Relaxed structures from a DFT study of an adlayer of NH3 on Si-terminated TaSi2(10-12)

They can include metastable forms and reference structures, such as a clean host or a free molecule. Learned potentials proposed many of the starting structures, and made any amorphous part.

A slab (H3NSi60Ta27), relaxed in rev-vdW-DF2 with the first 45 atoms held:
91
Lattice="14.3049 0 0 -4.6427 10.6756 0 0 0 22.5" pbc="T T F"
Si 10.787 1.638 6
Si 6.519 2.264 6.038
Si -0.298 5.197 6
Si 9.74 5.822 6.038
Si 2.923 8.755 6
Si -1.344 9.381 6.038
Si 13.721 0.529 6.488
Si 2.636 4.087 6.488
Si 5.857 7.646 6.488
Ta 8.317 0.564 6.88
Si 4.068 1.101 6.86
Ta 11.538 4.123 6.88
Si 7.289 4.66 6.86
Ta 0.454 7.681 6.88
Si 10.509 8.218 6.86
Ta 0.257 3.004 7.31
Ta 3.478 6.563 7.31
Ta 6.698 10.121 7.31
Ta 1.67 0.107 7.74
Ta 4.891 3.665 7.74
Ta 8.112 7.224 7.74
Si 9.069 3.049 7.759
Si -2.015 6.607 7.759
Si 1.205 10.166 7.759
Si 12.182 1.921 8.132
Si 1.098 5.48 8.132
Si 4.319 9.038 8.132
Si 6.761 2.045 8.581
Si 2.493 2.671 8.62
Si 9.981 5.604 8.581
Si 5.714 6.229 8.62
Si -1.103 9.162 8.581
Si 8.935 9.788 8.62
Si 9.695 0.936 9.069
Si -1.389 4.494 9.069
Si 1.831 8.053 9.069
Si 0.042 1.508 9.442
Si 3.263 5.067 9.442
Si 6.483 8.625 9.442
Ta 4.291 0.971 9.461
Ta 7.512 4.53 9.461
Ta 10.733 8.088 9.461
Ta 10.536 3.411 9.891
Ta -0.548 6.97 9.891
Ta 2.672 10.528 9.891
Ta 11.943 0.517 10.297
Si 5.041 3.434 10.312
Ta 0.868 4.069 10.307
Si 8.262 6.991 10.308
Ta 4.085 7.627 10.299
Si -2.79 10.565 10.346
Si 8.176 2.324 10.691
Si 11.4 5.885 10.695
Si 0.3 9.451 10.71
Si 12.772 3.093 11.178
Si 1.687 6.642 11.174
Si 9.122 9.547 11.181
Si 4.917 10.197 11.164
Si 2.698 2.432 11.277
Si 5.922 6.012 11.255
Si 5.63 1.337 11.74
Si 8.873 4.911 11.708
Si -2.23 8.493 11.756
Ta 0.256 1.4 12.019
Ta 3.508 4.975 12.015
Ta 6.725 8.52 12.019
Si 10.403 1.921 12.2
Si -0.688 5.48 12.204
Si 2.555 9.022 12.184
Ta 6.553 3.784 12.382
Ta 9.758 7.332 12.38
Ta 3.302 0.234 12.538
Ta 7.921 0.908 12.829
Ta 11.13 4.473 12.839
Ta 0.053 8.018 12.837
Si 12.215 0.246 12.933
Si 4.352 7.375 12.944
Si 1.112 3.797 12.952
Si 4.206 2.744 13.217
Si 7.381 6.221 13.234
Si -3.91 9.774 13.198
Si 12.713 2.609 13.578
Si 8.871 3.31 13.615
Si 1.652 6.157 13.571
Si -2.211 6.856 13.622
Si 4.909 9.758 13.562
Si 1.085 10.372 13.606
N 2.878 0.274 14.897
H 2.098 0.912 15.093
H -2.014 10.03 15.28
H 3.698 0.615 15.412

A slab (H3NSi60Ta27), relaxed in rev-vdW-DF2 with the first 45 atoms held:
91
Lattice="14.3049 0 0 -4.6427 10.6756 0 0 0 22.5" pbc="T T F"
Si 10.787 1.638 6
Si 6.519 2.264 6.038
Si -0.298 5.197 6
Si 9.74 5.822 6.038
Si 2.923 8.755 6
Si -1.344 9.381 6.038
Si 13.721 0.529 6.488
Si 2.636 4.087 6.488
Si 5.857 7.646 6.488
Ta 8.317 0.564 6.88
Si 4.068 1.101 6.86
Ta 11.538 4.123 6.88
Si 7.289 4.66 6.86
Ta 0.454 7.681 6.88
Si 10.509 8.218 6.86
Ta 0.257 3.004 7.31
Ta 3.478 6.563 7.31
Ta 6.698 10.121 7.31
Ta 1.67 0.107 7.74
Ta 4.891 3.665 7.74
Ta 8.112 7.224 7.74
Si 9.069 3.049 7.759
Si -2.015 6.607 7.759
Si 1.205 10.166 7.759
Si 12.182 1.921 8.132
Si 1.098 5.48 8.132
Si 4.319 9.038 8.132
Si 6.761 2.045 8.581
Si 2.493 2.671 8.62
Si 9.981 5.604 8.581
Si 5.714 6.229 8.62
Si -1.103 9.162 8.581
Si 8.935 9.788 8.62
Si 9.695 0.936 9.069
Si -1.389 4.494 9.069
Si 1.831 8.053 9.069
Si 0.042 1.508 9.442
Si 3.263 5.067 9.442
Si 6.483 8.625 9.442
Ta 4.291 0.971 9.461
Ta 7.512 4.53 9.461
Ta 10.733 8.088 9.461
Ta 10.536 3.411 9.891
Ta -0.548 6.97 9.891
Ta 2.672 10.528 9.891
Ta 11.944 0.52 10.308
Si 5.047 3.441 10.309
Ta 0.866 4.074 10.302
Si 8.267 7.014 10.305
Ta 4.085 7.636 10.302
Si -2.82 10.56 10.305
Si 8.179 2.318 10.736
Si 11.403 5.888 10.691
Si 0.316 9.442 10.692
Si 12.778 3.082 11.169
Si 5.927 6.025 11.245
Si 1.697 6.641 11.172
Si 4.903 10.219 11.198
Si 2.706 2.467 11.257
Si 9.148 9.585 11.255
Si 5.68 1.359 11.722
Si 8.886 4.945 11.674
Si -2.216 8.482 11.712
Ta 0.293 1.416 12.022
Ta 3.515 4.971 12.022
Ta 6.737 8.53 12.012
Si 10.398 1.934 12.24
Si -0.677 5.482 12.204
Si 2.554 9.044 12.216
Ta 3.322 0.235 12.365
Ta 6.544 3.812 12.383
Ta 9.767 7.359 12.379
Ta 11.143 4.486 12.836
Ta 0.047 8.021 12.832
Si 12.223 0.267 12.946
Si 1.137 3.819 12.944
Si 4.363 7.352 12.943
Ta 7.928 0.92 12.974
Si 4.177 2.668 13.232
Si 7.375 6.238 13.227
Si -3.713 9.789 13.239
Si 12.77 2.654 13.57
Si 8.861 3.435 13.579
Si 1.665 6.189 13.572
Si -2.22 6.873 13.615
Si 4.941 9.695 13.577
Si 0.94 10.388 13.576
N 7.871 1.152 15.335
H 7.131 1.811 15.604
H 8.752 1.496 15.734
H 7.659 0.25 15.772

A slab (H12N4Si60Ta27), relaxed in rev-vdW-DF2 with the first 45 atoms held:
103
Lattice="14.3049 0 0 -4.6427 10.6756 0 0 0 22.5" pbc="T T F"
Si 10.787 1.638 6
Si 6.519 2.264 6.038
Si -0.298 5.197 6
Si 9.74 5.822 6.038
Si 2.923 8.755 6
Si -1.344 9.381 6.038
Si 13.721 0.529 6.488
Si 2.636 4.087 6.488
Si 5.857 7.646 6.488
Ta 8.317 0.564 6.88
Si 4.068 1.101 6.86
Ta 11.538 4.123 6.88
Si 7.289 4.66 6.86
Ta 0.454 7.681 6.88
Si 10.509 8.218 6.86
Ta 0.257 3.004 7.31
Ta 3.478 6.563 7.31
Ta 6.698 10.121 7.31
Ta 1.67 0.107 7.74
Ta 4.891 3.665 7.74
Ta 8.112 7.224 7.74
Si 9.069 3.049 7.759
Si -2.015 6.607 7.759
Si 1.205 10.166 7.759
Si 12.182 1.921 8.132
Si 1.098 5.48 8.132
Si 4.319 9.038 8.132
Si 6.761 2.045 8.581
Si 2.493 2.671 8.62
Si 9.981 5.604 8.581
Si 5.714 6.229 8.62
Si -1.103 9.162 8.581
Si 8.935 9.788 8.62
Si 9.695 0.936 9.069
Si -1.389 4.494 9.069
Si 1.831 8.053 9.069
Si 0.042 1.508 9.442
Si 3.263 5.067 9.442
Si 6.483 8.625 9.442
Ta 4.291 0.971 9.461
Ta 7.512 4.53 9.461
Ta 10.733 8.088 9.461
Ta 10.536 3.411 9.891
Ta -0.548 6.97 9.891
Ta 2.672 10.528 9.891
Ta 11.941 0.516 10.31
Si 5.035 3.437 10.3
Ta 0.867 4.072 10.305
Si 8.282 7.013 10.326
Ta 4.072 7.638 10.301
Si -2.798 10.556 10.337
Si 8.181 2.315 10.718
Si 11.389 5.899 10.702
Si 0.3 9.44 10.737
Si 12.772 3.091 11.174
Si 5.91 6 11.159
Si 1.682 6.662 11.197
Si 9.133 9.537 11.198
Si 4.899 10.224 11.204
Si 2.708 2.446 11.265
Si 5.684 1.353 11.698
Si 8.88 4.954 11.693
Si -2.223 8.477 11.791
Ta 0.271 1.41 12.005
Ta 3.517 4.974 11.993
Ta 6.707 8.519 12.003
Si 10.395 1.926 12.219
Si -0.656 5.471 12.188
Si 2.556 9.038 12.225
Ta 6.552 3.804 12.363
Ta 3.301 0.26 12.505
Ta 9.728 7.345 12.497
Ta 11.146 4.46 12.827
Si 1.137 3.763 12.949
Si 4.395 7.325 12.937
Ta 0.071 8.017 12.944
Si 12.236 0.213 12.951
Ta 7.944 0.932 12.953
Si 4.256 2.756 13.192
Si 7.167 6.232 13.181
Si -3.854 9.834 13.191
Si 12.683 2.557 13.569
Si 8.865 3.428 13.568
Si 1.691 6.072 13.568
Si -2.192 6.771 13.584
Si 4.886 9.652 13.588
Si 1.006 10.469 13.554
N 2.776 0.576 14.853
H 2.104 1.355 14.879
N 9.32 7.29 14.876
H 8.528 7.903 15.101
H 9.103 6.344 15.214
N 7.979 1.179 15.33
N 0.14 8.143 15.34
H -2.331 10.454 15.307
H 3.608 0.853 15.388
H 10.148 7.628 15.38
H 7.254 1.849 15.612
H 8.879 1.513 15.694
H -0.054 7.211 15.722
H 1.061 8.442 15.682
H -0.561 8.789 15.719
H 7.772 0.276 15.768

A slab (H12N4Si60Ta27), relaxed in rev-vdW-DF2 with the first 45 atoms held:
103
Lattice="14.3049 0 0 -4.6427 10.6756 0 0 0 22.5" pbc="T T F"
Si 10.787 1.638 6
Si 6.519 2.264 6.038
Si -0.298 5.197 6
Si 9.74 5.822 6.038
Si 2.923 8.755 6
Si -1.344 9.381 6.038
Si 13.721 0.529 6.488
Si 2.636 4.087 6.488
Si 5.857 7.646 6.488
Ta 8.317 0.564 6.88
Si 4.068 1.101 6.86
Ta 11.538 4.123 6.88
Si 7.289 4.66 6.86
Ta 0.454 7.681 6.88
Si 10.509 8.218 6.86
Ta 0.257 3.004 7.31
Ta 3.478 6.563 7.31
Ta 6.698 10.121 7.31
Ta 1.67 0.107 7.74
Ta 4.891 3.665 7.74
Ta 8.112 7.224 7.74
Si 9.069 3.049 7.759
Si -2.015 6.607 7.759
Si 1.205 10.166 7.759
Si 12.182 1.921 8.132
Si 1.098 5.48 8.132
Si 4.319 9.038 8.132
Si 6.761 2.045 8.581
Si 2.493 2.671 8.62
Si 9.981 5.604 8.581
Si 5.714 6.229 8.62
Si -1.103 9.162 8.581
Si 8.935 9.788 8.62
Si 9.695 0.936 9.069
Si -1.389 4.494 9.069
Si 1.831 8.053 9.069
Si 0.042 1.508 9.442
Si 3.263 5.067 9.442
Si 6.483 8.625 9.442
Ta 4.291 0.971 9.461
Ta 7.512 4.53 9.461
Ta 10.733 8.088 9.461
Ta 10.536 3.411 9.891
Ta -0.548 6.97 9.891
Ta 2.672 10.528 9.891
Ta 11.955 0.514 10.314
Si 5.068 3.454 10.334
Ta 0.858 4.07 10.291
Si 8.284 6.996 10.341
Ta 4.078 7.633 10.309
Si -2.821 10.54 10.305
Si 8.17 2.337 10.704
Si 11.376 5.891 10.705
Si 0.313 9.431 10.723
Si 12.783 3.08 11.142
Si 2.688 2.434 11.167
Si 5.907 5.973 11.199
Si 1.681 6.664 11.201
Si 4.904 10.206 11.173
Si 9.148 9.558 11.291
Si 5.654 1.393 11.704
Si 8.847 4.912 11.791
Si -2.215 8.451 11.771
Ta 0.295 1.411 11.999
Ta 3.484 4.957 12.01
Ta 6.709 8.529 12.014
Si 10.388 1.896 12.149
Si -0.649 5.466 12.171
Si 2.528 9.042 12.229
Ta 3.322 0.235 12.372
Ta 6.519 3.782 12.519
Ta 9.745 7.343 12.504
Ta 7.926 0.912 12.83
Ta 11.174 4.425 12.81
Si 12.199 0.296 12.947
Si 1.14 3.786 12.923
Si 4.358 7.344 12.947
Ta 0.067 8.033 12.949
Si 3.946 2.67 13.187
Si 7.22 6.283 13.184
Si -3.648 9.861 13.247
Si 12.84 2.626 13.619
Si 8.978 3.235 13.63
Si 1.679 6.112 13.59
Si -2.181 6.736 13.578
Si 4.836 9.692 13.573
Si 1.005 10.536 13.576
N 6.126 3.701 14.889
N 9.366 7.35 14.883
H 5.333 4.308 15.124
H 8.553 7.942 15.092
H 5.912 2.748 15.21
H 9.178 6.406 15.241
N 0.035 8.287 15.323
H -0.1 1.367 15.43
H 6.954 4.03 15.396
H 10.185 7.728 15.371
N -0.738 2.171 15.52
H -0.699 8.958 15.576
H 0.923 8.627 15.709
H -0.187 7.385 15.756
H -0.212 2.972 15.885
H 12.807 1.939 16.169

A slab (H12N4Si60Ta27), relaxed in rev-vdW-DF2 with the first 45 atoms held:
103
Lattice="14.3049 0 0 -4.6427 10.6756 0 0 0 22.5" pbc="T T F"
Si 10.787 1.638 6
Si 6.519 2.264 6.038
Si -0.298 5.197 6
Si 9.74 5.822 6.038
Si 2.923 8.755 6
Si -1.344 9.381 6.038
Si 13.721 0.529 6.488
Si 2.636 4.087 6.488
Si 5.857 7.646 6.488
Ta 8.317 0.564 6.88
Si 4.068 1.101 6.86
Ta 11.538 4.123 6.88
Si 7.289 4.66 6.86
Ta 0.454 7.681 6.88
Si 10.509 8.218 6.86
Ta 0.257 3.004 7.31
Ta 3.478 6.563 7.31
Ta 6.698 10.121 7.31
Ta 1.67 0.107 7.74
Ta 4.891 3.665 7.74
Ta 8.112 7.224 7.74
Si 9.069 3.049 7.759
Si -2.015 6.607 7.759
Si 1.205 10.166 7.759
Si 12.182 1.921 8.132
Si 1.098 5.48 8.132
Si 4.319 9.038 8.132
Si 6.761 2.045 8.581
Si 2.493 2.671 8.62
Si 9.981 5.604 8.581
Si 5.714 6.229 8.62
Si -1.103 9.162 8.581
Si 8.935 9.788 8.62
Si 9.695 0.936 9.069
Si -1.389 4.494 9.069
Si 1.831 8.053 9.069
Si 0.042 1.508 9.442
Si 3.263 5.067 9.442
Si 6.483 8.625 9.442
Ta 4.291 0.971 9.461
Ta 7.512 4.53 9.461
Ta 10.733 8.088 9.461
Ta 10.536 3.411 9.891
Ta -0.548 6.97 9.891
Ta 2.672 10.528 9.891
Ta 11.939 0.521 10.309
Si 5.034 3.426 10.301
Ta 0.863 4.071 10.312
Si 8.286 7.01 10.331
Ta 4.077 7.634 10.294
Si -2.803 10.573 10.329
Si 8.181 2.315 10.721
Si 11.388 5.886 10.737
Si 0.302 9.454 10.696
Si 12.753 3.112 11.209
Si 5.908 5.993 11.155
Si 1.695 6.638 11.161
Si 9.126 9.535 11.188
Si 4.905 10.229 11.206
Si 2.712 2.448 11.27
Si 5.657 1.34 11.745
Si 8.905 4.949 11.716
Si -2.224 8.499 11.715
Ta 0.273 1.417 11.995
Ta 3.514 4.973 12.009
Ta 6.704 8.512 12.002
Si 10.399 1.932 12.233
Si -0.681 5.475 12.224
Si 2.577 9.024 12.182
Ta 6.545 3.795 12.355
Ta 3.304 0.244 12.495
Ta 9.733 7.368 12.514
Ta 0.067 8.017 12.818
Si 12.251 0.173 12.948
Ta 7.929 0.908 12.943
Si 4.4 7.316 12.934
Si 1.131 3.796 12.957
Ta 11.163 4.484 12.961
Si 4.223 2.745 13.224
Si 7.164 6.22 13.177
Si -3.838 9.858 13.157
Si 12.713 2.469 13.584
Si 8.818 3.394 13.563
Si 1.66 6.158 13.553
Si -2.17 6.957 13.575
Si 4.864 9.632 13.585
Si 1.027 10.331 13.559
N 2.9 0.311 14.872
N 9.2 7.515 14.873
H 8.483 8.246 14.952
H 2.102 0.931 15.058
N 7.897 1.134 15.321
N 11.336 4.627 15.35
H 8.799 6.662 15.285
H -1.964 10.058 15.251
H 3.72 0.68 15.367
H 10.021 7.813 15.413
H 7.172 1.811 15.588
H -2.019 4.887 15.64
H 7.67 0.23 15.748
H 8.79 1.458 15.71
H 11.131 3.704 15.746
H 10.687 5.301 15.768

A slab (H12N4Si60Ta27), relaxed in rev-vdW-DF2 with the first 45 atoms held:
103
Lattice="14.3049 0 0 -4.6427 10.6756 0 0 0 22.5" pbc="T T F"
Si 10.787 1.638 6
Si 6.519 2.264 6.038
Si -0.298 5.197 6
Si 9.74 5.822 6.038
Si 2.923 8.755 6
Si -1.344 9.381 6.038
Si 13.721 0.529 6.488
Si 2.636 4.087 6.488
Si 5.857 7.646 6.488
Ta 8.317 0.564 6.88
Si 4.068 1.101 6.86
Ta 11.538 4.123 6.88
Si 7.289 4.66 6.86
Ta 0.454 7.681 6.88
Si 10.509 8.218 6.86
Ta 0.257 3.004 7.31
Ta 3.478 6.563 7.31
Ta 6.698 10.121 7.31
Ta 1.67 0.107 7.74
Ta 4.891 3.665 7.74
Ta 8.112 7.224 7.74
Si 9.069 3.049 7.759
Si -2.015 6.607 7.759
Si 1.205 10.166 7.759
Si 12.182 1.921 8.132
Si 1.098 5.48 8.132
Si 4.319 9.038 8.132
Si 6.761 2.045 8.581
Si 2.493 2.671 8.62
Si 9.981 5.604 8.581
Si 5.714 6.229 8.62
Si -1.103 9.162 8.581
Si 8.935 9.788 8.62
Si 9.695 0.936 9.069
Si -1.389 4.494 9.069
Si 1.831 8.053 9.069
Si 0.042 1.508 9.442
Si 3.263 5.067 9.442
Si 6.483 8.625 9.442
Ta 4.291 0.971 9.461
Ta 7.512 4.53 9.461
Ta 10.733 8.088 9.461
Ta 10.536 3.411 9.891
Ta -0.548 6.97 9.891
Ta 2.672 10.528 9.891
Ta 11.936 0.522 10.297
Si 5.032 3.434 10.295
Ta 0.863 4.074 10.312
Si 8.271 7.013 10.311
Ta 4.085 7.637 10.295
Si -2.793 10.583 10.329
Si 8.186 2.302 10.712
Si 11.409 5.876 10.723
Si 0.301 9.453 10.696
Si 12.762 3.106 11.204
Si 1.693 6.64 11.168
Si 9.138 9.562 11.163
Si 4.903 10.22 11.187
Si 2.712 2.456 11.29
Si 5.897 6.033 11.274
Si 8.971 4.892 11.637
Si 5.653 1.337 11.742
Si -2.211 8.525 11.704
Ta 0.269 1.402 12.01
Ta 3.524 4.981 12.021
Ta 6.734 8.549 11.988
Si -0.687 5.488 12.226
Si 2.558 9.039 12.194
Si 10.397 1.949 12.25
Ta 6.564 3.793 12.321
Ta 9.766 7.358 12.383
Ta 3.297 0.248 12.502
Ta 0.059 8.024 12.829
Si 12.244 0.225 12.923
Ta 7.931 0.922 12.938
Si 4.332 7.399 12.916
Si 1.132 3.792 12.956
Ta 11.167 4.497 12.964
Si 4.256 2.753 13.236
Si 7.454 6.277 13.179
Si -3.93 9.784 13.203
Si 12.757 2.539 13.588
Si 8.782 3.451 13.578
Si 1.639 6.148 13.565
Si -2.22 6.99 13.572
Si 4.988 9.746 13.579
Si 1.015 10.345 13.575
N 2.848 0.312 14.862
H 2.066 0.955 15.033
H 5.708 6.011 14.991
N 6.707 6.267 15.063
H -2.049 10.069 15.244
N 7.866 1.149 15.31
N 11.252 4.708 15.339
H 3.672 0.659 15.365
H 6.785 7.186 15.518
H 7.105 1.791 15.559
H 10.58 5.42 15.646
H 7.194 5.549 15.614
H 7.669 0.236 15.734
H 8.739 1.513 15.71
H -2.122 4.979 15.678
H 11.004 3.812 15.77

A slab (H18N6Si60Ta27), relaxed in rev-vdW-DF2 with the first 45 atoms held:
111
Lattice="14.3049 0 0 -4.6427 10.6756 0 0 0 22.5" pbc="T T F"
Si 10.787 1.638 6
Si 6.519 2.264 6.038
Si -0.298 5.197 6
Si 9.74 5.822 6.038
Si 2.923 8.755 6
Si -1.344 9.381 6.038
Si 13.721 0.529 6.488
Si 2.636 4.087 6.488
Si 5.857 7.646 6.488
Ta 8.317 0.564 6.88
Si 4.068 1.101 6.86
Ta 11.538 4.123 6.88
Si 7.289 4.66 6.86
Ta 0.454 7.681 6.88
Si 10.509 8.218 6.86
Ta 0.257 3.004 7.31
Ta 3.478 6.563 7.31
Ta 6.698 10.121 7.31
Ta 1.67 0.107 7.74
Ta 4.891 3.665 7.74
Ta 8.112 7.224 7.74
Si 9.069 3.049 7.759
Si -2.015 6.607 7.759
Si 1.205 10.166 7.759
Si 12.182 1.921 8.132
Si 1.098 5.48 8.132
Si 4.319 9.038 8.132
Si 6.761 2.045 8.581
Si 2.493 2.671 8.62
Si 9.981 5.604 8.581
Si 5.714 6.229 8.62
Si -1.103 9.162 8.581
Si 8.935 9.788 8.62
Si 9.695 0.936 9.069
Si -1.389 4.494 9.069
Si 1.831 8.053 9.069
Si 0.042 1.508 9.442
Si 3.263 5.067 9.442
Si 6.483 8.625 9.442
Ta 4.291 0.971 9.461
Ta 7.512 4.53 9.461
Ta 10.733 8.088 9.461
Ta 10.536 3.411 9.891
Ta -0.548 6.97 9.891
Ta 2.672 10.528 9.891
Ta 11.939 0.52 10.307
Si 5.058 3.443 10.323
Ta 0.855 4.078 10.307
Si 8.279 7.002 10.323
Ta 4.075 7.637 10.307
Si -2.805 10.56 10.323
Si 8.169 2.327 10.73
Si 11.389 5.886 10.73
Si 0.305 9.444 10.73
Si 2.686 2.42 11.18
Si 12.761 3.115 11.205
Si 5.906 5.978 11.18
Si 1.677 6.673 11.205
Si 9.127 9.537 11.18
Si 4.897 10.232 11.205
Si 5.674 1.37 11.723
Si 8.895 4.929 11.723
Si -2.189 8.487 11.723
Ta 0.268 1.411 11.986
Ta 3.489 4.969 11.986
Ta 6.71 8.528 11.986
Si 10.418 1.923 12.223
Si -0.666 5.482 12.223
Si 2.554 9.04 12.223
Ta 3.297 0.248 12.483
Ta 6.518 3.807 12.483
Ta 9.739 7.365 12.483
Si 12.259 0.175 12.947
Ta 7.948 0.918 12.942
Si 1.174 3.734 12.947
Ta 11.168 4.476 12.942
Si 4.395 7.292 12.947
Ta 0.084 8.035 12.942
Si 4.043 2.734 13.138
Si 7.264 6.293 13.138
Si -3.821 9.851 13.138
Si 12.714 2.469 13.578
Si 8.874 3.359 13.558
Si 1.63 6.028 13.578
Si -2.21 6.918 13.558
Si 4.851 9.586 13.578
Si 1.01 10.476 13.558
N 2.795 0.451 14.862
H 2.087 1.193 14.937
N 6.018 4.01 14.862
H 5.31 4.752 14.937
N 9.235 7.568 14.862
H 8.527 8.309 14.936
N 8.096 1.038 15.344
H 5.611 3.166 15.288
N 11.316 4.596 15.344
H 8.829 6.724 15.288
N 0.232 8.155 15.344
H -2.254 10.282 15.288
H 3.631 0.746 15.383
H 6.853 4.305 15.384
H 10.07 7.863 15.383
H 9.048 1.277 15.645
H -2.037 4.837 15.645
H 1.184 8.395 15.645
H 7.867 0.113 15.727
H 11.087 3.672 15.727
H 0.003 7.23 15.727
H 7.454 1.723 15.757
H 10.672 5.281 15.756
H -0.411 8.84 15.756

A slab (H18N6Si60Ta27), relaxed in rev-vdW-DF2 with the first 45 atoms held:
111
Lattice="14.3049 0 0 -4.6427 10.6756 0 0 0 22.5" pbc="T T F"
Si 10.787 1.638 6
Si 6.519 2.264 6.038
Si -0.298 5.197 6
Si 9.74 5.822 6.038
Si 2.923 8.755 6
Si -1.344 9.381 6.038
Si 13.721 0.529 6.488
Si 2.636 4.087 6.488
Si 5.857 7.646 6.488
Ta 8.317 0.564 6.88
Si 4.068 1.101 6.86
Ta 11.538 4.123 6.88
Si 7.289 4.66 6.86
Ta 0.454 7.681 6.88
Si 10.509 8.218 6.86
Ta 0.257 3.004 7.31
Ta 3.478 6.563 7.31
Ta 6.698 10.121 7.31
Ta 1.67 0.107 7.74
Ta 4.891 3.665 7.74
Ta 8.112 7.224 7.74
Si 9.069 3.049 7.759
Si -2.015 6.607 7.759
Si 1.205 10.166 7.759
Si 12.182 1.921 8.132
Si 1.098 5.48 8.132
Si 4.319 9.038 8.132
Si 6.761 2.045 8.581
Si 2.493 2.671 8.62
Si 9.981 5.604 8.581
Si 5.714 6.229 8.62
Si -1.103 9.162 8.581
Si 8.935 9.788 8.62
Si 9.695 0.936 9.069
Si -1.389 4.494 9.069
Si 1.831 8.053 9.069
Si 0.042 1.508 9.442
Si 3.263 5.067 9.442
Si 6.483 8.625 9.442
Ta 4.291 0.971 9.461
Ta 7.512 4.53 9.461
Ta 10.733 8.088 9.461
Ta 10.536 3.411 9.891
Ta -0.548 6.97 9.891
Ta 2.672 10.528 9.891
Ta 11.943 0.521 10.314
Si 5.066 3.442 10.331
Ta 0.862 4.069 10.3
Si 8.28 7.003 10.326
Ta 4.075 7.636 10.306
Si -2.799 10.543 10.329
Si 8.169 2.322 10.728
Si 11.383 5.898 10.698
Si 0.3 9.441 10.734
Si 12.781 3.091 11.137
Si 2.681 2.412 11.189
Si 5.902 5.975 11.185
Si 1.678 6.67 11.205
Si 9.131 9.542 11.215
Si 4.891 10.224 11.2
Si 5.677 1.365 11.733
Si 8.879 4.926 11.717
Si -2.225 8.468 11.806
Ta 0.267 1.407 12.001
Ta 3.49 4.968 11.991
Ta 6.71 8.532 11.993
Si 10.378 1.911 12.188
Si -0.648 5.464 12.173
Si 2.554 9.033 12.229
Ta 3.301 0.236 12.478
Ta 6.533 3.805 12.502
Ta 9.742 7.337 12.484
Ta 11.178 4.44 12.805
Si 12.201 0.278 12.937
Ta 7.951 0.927 12.942
Si 1.145 3.751 12.94
Si 4.378 7.308 12.946
Ta 0.07 8.015 12.938
Si 4.052 2.733 13.135
Si 7.264 6.304 13.131
Si -3.848 9.842 13.206
Si 12.769 2.593 13.603
Si 8.941 3.383 13.589
Si 1.644 6.042 13.586
Si -2.174 6.735 13.588
Si 4.874 9.608 13.582
Si 1.02 10.455 13.561
N 2.856 0.443 14.869
H 2.232 1.255 14.938
N 6.026 4.013 14.871
H 5.33 4.766 14.935
N 9.384 7.267 14.877
H 8.549 7.814 15.116
H 9.25 6.3 15.199
N 8.06 1.051 15.342
H 5.597 3.176 15.291
N 0.143 8.136 15.34
H -2.276 10.315 15.289
H 3.723 0.653 15.383
H 6.859 4.292 15.403
H 10.194 7.664 15.366
H -0.432 1.241 15.549
N -0.884 2.167 15.555
H 7.894 0.11 15.717
H 8.983 1.367 15.665
H 7.353 1.679 15.739
H -0.032 7.193 15.707
H 1.063 8.447 15.676
H -0.565 8.764 15.733
H -0.199 2.879 15.83
H 12.641 2.172 16.22

A slab (H18N6Si60Ta27), relaxed in rev-vdW-DF2 with the first 45 atoms held:
111
Lattice="14.3049 0 0 -4.6427 10.6756 0 0 0 22.5" pbc="T T F"
Si 10.787 1.638 6
Si 6.519 2.264 6.038
Si -0.298 5.197 6
Si 9.74 5.822 6.038
Si 2.923 8.755 6
Si -1.344 9.381 6.038
Si 13.721 0.529 6.488
Si 2.636 4.087 6.488
Si 5.857 7.646 6.488
Ta 8.317 0.564 6.88
Si 4.068 1.101 6.86
Ta 11.538 4.123 6.88
Si 7.289 4.66 6.86
Ta 0.454 7.681 6.88
Si 10.509 8.218 6.86
Ta 0.257 3.004 7.31
Ta 3.478 6.563 7.31
Ta 6.698 10.121 7.31
Ta 1.67 0.107 7.74
Ta 4.891 3.665 7.74
Ta 8.112 7.224 7.74
Si 9.069 3.049 7.759
Si -2.015 6.607 7.759
Si 1.205 10.166 7.759
Si 12.182 1.921 8.132
Si 1.098 5.48 8.132
Si 4.319 9.038 8.132
Si 6.761 2.045 8.581
Si 2.493 2.671 8.62
Si 9.981 5.604 8.581
Si 5.714 6.229 8.62
Si -1.103 9.162 8.581
Si 8.935 9.788 8.62
Si 9.695 0.936 9.069
Si -1.389 4.494 9.069
Si 1.831 8.053 9.069
Si 0.042 1.508 9.442
Si 3.263 5.067 9.442
Si 6.483 8.625 9.442
Ta 4.291 0.971 9.461
Ta 7.512 4.53 9.461
Ta 10.733 8.088 9.461
Ta 10.536 3.411 9.891
Ta -0.548 6.97 9.891
Ta 2.672 10.528 9.891
Ta 11.94 0.52 10.308
Si 5.024 3.437 10.283
Ta 0.861 4.076 10.309
Si 8.293 7.02 10.334
Ta 4.072 7.646 10.292
Si -2.798 10.572 10.327
Si 8.191 2.303 10.703
Si 11.397 5.889 10.738
Si 0.301 9.44 10.724
Si 12.758 3.114 11.206
Si 5.869 6.011 11.193
Si 1.681 6.661 11.196
Si 9.143 9.54 11.186
Si 4.899 10.232 11.202
Si 2.713 2.461 11.278
Si 5.682 1.348 11.687
Si 8.97 4.901 11.656
Si -2.2 8.501 11.733
Ta 0.277 1.415 11.989
Ta 3.52 4.978 11.999
Ta 6.705 8.54 11.985
Si 10.392 1.946 12.238
Si -0.664 5.482 12.232
Si 2.545 9.053 12.231
Ta 6.568 3.788 12.296
Ta 3.303 0.271 12.496
Ta 9.72 7.357 12.51
Si 12.268 0.161 12.946
Ta 7.94 0.941 12.937
Si 4.331 7.387 12.899
Ta 0.077 8.038 12.936
Si 1.138 3.767 12.951
Ta 11.171 4.473 12.956
Si 7.301 6.251 13.111
Si 4.295 2.769 13.195
Si -3.828 9.857 13.17
Si 12.7 2.445 13.57
Si 8.781 3.456 13.584
Si 1.683 6.074 13.58
Si -2.213 6.912 13.553
Si 4.935 9.701 13.6
Si 1 10.485 13.559
N 2.76 0.634 14.833
H 2.093 1.417 14.836
H 5.555 5.694 14.822
N 9.298 7.582 14.919
N 6.495 6.081 15.022
H 8.538 8.269 15.017
N 7.952 1.155 15.318
H 10.144 7.989 15.339
N 0.17 8.167 15.337
H -2.357 10.517 15.287
H 3.591 0.914 15.369
N 11.371 4.565 15.351
H 9.053 6.726 15.43
H 7.217 1.815 15.596
H -1.952 4.708 15.613
H 7.014 5.377 15.563
H 6.377 6.954 15.557
H 7.746 0.241 15.737
H 8.849 1.488 15.691
H 11.072 3.663 15.741
H -0.018 7.235 15.725
H 1.095 8.469 15.666
H -0.53 8.817 15.712
H 10.819 5.309 15.792
